Relaxed surfaces of Ba2HgGe (Fm-3m)

Miller indices refer to the conventional cell with roughly a = 8.2 Å. A slab's termination, or an adsorbate's site, needn't be the most stable one. Unless it was free, the lattice is the bulk crystal's, which may come from another functional.

A (111) slab (12 Ba, 6 Ge and 6 Hg atoms), relaxed in r2SCAN:
24
Lattice="5.7914 0 0 0 10.031 0 0 0 29.986" pbc="T T F"
Hg 0 0.026 8.026
Ba 0 3.373 9.096
Ba 2.896 8.341 9.077
Ge 2.896 1.668 10.247
Ge 0 6.697 10.281
Ba 0 0.005 11.519
Ba 2.896 5.015 11.496
Hg 0 3.347 12.575
Hg 2.896 8.357 12.568
Ba 2.896 1.671 13.833
Ba 0 6.693 13.832
Ge 0 0 14.993
Ge 2.896 5.016 14.993
Ba 0 3.338 16.154
Ba 2.896 8.36 16.153
Hg 2.896 1.674 17.418
Hg 0 6.684 17.411
Ba 2.896 5.016 18.49
Ba 0 10.026 18.467
Ge 0 3.334 19.705
Ge 2.896 8.363 19.739
Ba 2.896 1.69 20.909
Ba 0 6.658 20.89
Hg 0 10.005 21.96

A (111) slab (6 Ba, 3 Ge and 3 Hg atoms), relaxed in r2SCAN with the first 4 atoms held:
12
Lattice="5.7914 0 0 -2.8957 5.0155 0 0 0 28.8038" pbc="T T F"
Ba 0 3.344 12.629
Ge 2.896 1.672 13.811
Ba 0 0 14.993
Hg 0 3.344 16.175
Ba 0 0 7.95
Ge 0 3.344 9.053
Ba 2.896 1.672 10.309
Hg 0 0 11.396
Ba 2.896 1.672 17.289
Ge 0 0 18.518
Ba 0 3.344 19.722
Hg 2.896 1.672 20.791

A (110) slab (10 Ba, 5 Ge and 5 Hg atoms), relaxed in r2SCAN:
20
Lattice="5.7914 0 0 0 8.1903 0 0 0 27.3828" pbc="T T F"
Ba 2.896 2.139 7.875
Ba 2.896 6.051 7.875
Hg 0 0 7.981
Ge 0 4.095 8.141
Ge 2.896 0 10.618
Hg 2.896 4.095 10.713
Ba 0 2.049 10.836
Ba 0 6.141 10.836
Hg 0 0 13.691
Ba 2.896 2.072 13.691
Ge 0 4.095 13.691
Ba 2.896 6.119 13.691
Ba 0 2.049 16.547
Ba 0 6.141 16.547
Hg 2.896 4.095 16.67
Ge 2.896 0 16.764
Ge 0 4.095 19.241
Hg 0 0 19.402
Ba 2.896 2.139 19.508
Ba 2.896 6.051 19.508

A (331) slab (28 Ba, 14 Ge and 14 Hg atoms), relaxed in r2SCAN:
56
Lattice="11.5828 0 0 2.8957 12.6221 0 0 0 28.9529" pbc="T T F"
Hg 2.881 11.939 8.002
Ba 11.353 10.882 8.445
Ba 5.995 10.895 8.469
Ge 2.905 9.024 8.951
Ba 5.746 6.895 9.147
Ge 8.682 8.837 9.095
Ba 11.609 6.91 9.208
Hg 2.861 4.622 9.835
Hg 8.694 4.763 9.775
Ba 11.548 2.411 9.903
Ba 5.802 2.547 10.192
Ge 2.91 0.717 10.908
Ge 8.642 0.608 10.951
Ba 2.911 11.318 11.429
Ba 8.653 11.328 11.415
Hg 5.785 9.365 11.54
Hg 11.574 9.471 11.552
Ba 2.88 7.349 12.078
Ge 11.592 5.144 12.234
Ba 8.696 7.339 12.152
Ge 5.785 5.282 12.263
Ba 8.673 3.342 13.05
Ba 2.917 3.324 13.11
Hg 11.586 1.513 13.321
Hg 5.815 1.323 13.532
Ba 5.76 11.964 14.148
Ba 11.627 11.981 14.188
Ge 2.887 9.883 14.474
Ge 8.696 10.046 14.479
Ba 11.539 7.949 14.765
Ba 5.823 7.966 14.805
Hg 2.872 5.984 15.42
Hg 8.684 5.795 15.631
Ba 5.77 3.983 15.843
Ba 11.596 3.966 15.903
Ge 2.902 2.025 16.69
Ge 8.678 2.164 16.719
Ba 14.47 12.591 16.801
Ba 8.703 12.581 16.875
Hg 11.592 10.459 17.401
Hg 5.798 10.565 17.412
Ba 2.93 8.602 17.538
Ba 8.672 8.611 17.524
Ge 5.777 6.59 18.045
Ge 11.628 6.7 18.002
Ba 2.885 4.761 18.76
Ba 8.721 4.896 19.05
Hg 5.826 2.686 19.118
Hg 11.576 2.544 19.178
Ba 8.661 0.397 19.745
Ba 2.941 0.412 19.806
Ge 2.901 11.092 19.858
Ge 8.678 10.906 20.002
Ba 5.588 9.035 20.484
Ba 11.813 9.048 20.508
Hg 8.702 7.991 20.951
